Relaxed surfaces of Ca3LaGe2 (Pmc21)

Miller indices refer to the conventional cell with roughly a = 4.7 Å, b = 9.0 Å, c = 7.6 Å. A slab's termination, or an adsorbate's site, needn't be the most stable one. Unless it was free, the lattice is the bulk crystal's, which may come from another functional.

A (010) slab (12 Ca, 8 Ge and 4 La atoms), relaxed in PBEsol:
24
Lattice="4.773 0 0 0 7.5596 0 0 0 32.4746" pbc="T T F"
Ca 0 3.459 7.824
Ca 2.387 6.385 8.44
Ge 2.387 1.847 8.636
Ca 0 0.923 10.006
Ge 0 5.509 10.367
La 2.387 3.518 11.068
La 2.387 7.228 12.221
Ge 0 1.734 12.927
Ca 0 4.766 13.344
Ca 2.387 2.482 14.676
Ge 2.387 5.569 14.89
Ca 0 0.018 15.515
Ca 0 3.798 16.96
Ge 2.387 1.789 17.585
Ca 2.387 6.262 17.798
Ca 0 0.986 19.131
Ge 0 5.514 19.548
La 2.387 3.448 20.253
La 2.387 7.297 21.406
Ge 0 1.729 22.107
Ca 0 4.703 22.469
Ge 2.387 5.627 23.838
Ca 2.387 2.606 24.035
Ca 0 7.239 24.65

A (001) slab (12 Ca, 8 Ge and 4 La atoms), relaxed in PBEsol with the first 9 atoms held:
24
Lattice="4.773 0 0 0 9.1474 0 0 0 29.7918" pbc="T T F"
Ge 2.387 1.351 12.392
Ge 0 5.82 12.351
Ca 2.387 7.589 13.087
La 2.387 4.001 14.048
Ca 0 0.73 14.412
Ca 0 6.257 15.38
Ge 0 3.327 16.131
Ge 2.387 7.797 16.172
Ca 2.387 1.559 16.866
Ca 0 6.518 7.568
Ca 2.387 1.805 8.438
Ge 0 3.688 8.691
Ge 2.387 7.88 8.803
La 2.387 5.218 10.074
Ca 0 8.56 10.53
Ca 0 2.886 11.457
La 2.387 5.191 17.885
Ca 0 8.371 18.243
Ca 0 2.877 19.093
Ge 2.387 1.34 19.993
Ge 0 5.745 20.036
Ca 2.387 7.589 20.826
La 2.387 4.031 21.419
Ca 0 1.09 22.042

A (011) slab (12 Ca, 8 Ge and 4 La atoms), relaxed in PBEsol with the first 9 atoms held:
24
Lattice="4.773 0 0 0 11.8669 0 0 0 26.8581" pbc="T T F"
Ca 0 8.903 11.227
Ge 2.387 11.628 11.258
Ge 0 3.666 12.881
La 2.387 6.15 13.03
Ca 0 0.569 13.211
Ca 2.387 9.827 13.647
Ge 0 7.996 14.206
Ca 2.387 2.772 14.575
Ca 0 5.259 15.494
Ca 2.387 2.395 7.217
Ca 2.387 9.547 8.629
Ge 0 3.025 8.684
Ca 0 5.835 9.378
Ca 0 0.311 9.569
Ge 2.387 7.218 10.349
La 2.387 3.001 10.841
Ge 2.387 0.113 16.072
Ca 0 10.322 16.185
La 2.387 7.631 16.706
Ca 0 1.953 17.248
Ge 2.387 4.511 17.198
Ge 0 8.64 18.573
Ca 0 5.613 18.888
La 2.387 10.489 18.91

A (021) slab (18 Ca, 12 Ge and 6 La atoms), relaxed in PBEsol with the first 14 atoms held:
36
Lattice="4.773 0 0 0 17.6711 0 0 0 27.3325" pbc="T T F"
Ca 2.387 2.916 11.686
Ca 0 5.567 11.733
La 2.387 8.236 12.051
Ca 2.387 15.739 12.397
La 2.387 12.063 13.027
Ge 2.387 5.448 13.461
Ge 0 14.194 13.529
Ge 0 9.669 13.705
Ge 2.387 0.815 13.816
Ca 0 2.865 14.331
Ca 0 17.011 14.723
Ca 0 6.855 15.038
Ca 2.387 9.384 15.599
Ca 0 12.035 15.646
Ca 0 16.686 7.712
La 2.387 1.836 8.316
Ca 2.387 9.353 8.498
La 2.387 5.59 9.137
Ge 0 7.703 9.59
Ge 2.387 16.79 9.556
Ge 0 3.292 9.717
Ge 2.387 11.974 10.08
Ca 0 13.975 10.251
Ca 0 10.515 10.762
Ca 0 0.391 11.11
La 2.387 14.722 16.078
Ca 2.387 4.542 16.333
La 2.387 1.009 17.069
Ge 0 2.968 17.223
Ge 2.387 11.874 17.424
Ge 2.387 7.259 17.665
Ge 0 16.182 17.657
Ca 0 9.291 18.196
Ca 0 5.623 18.638
Ca 0 13.214 18.86
Ca 2.387 16.02 19.56
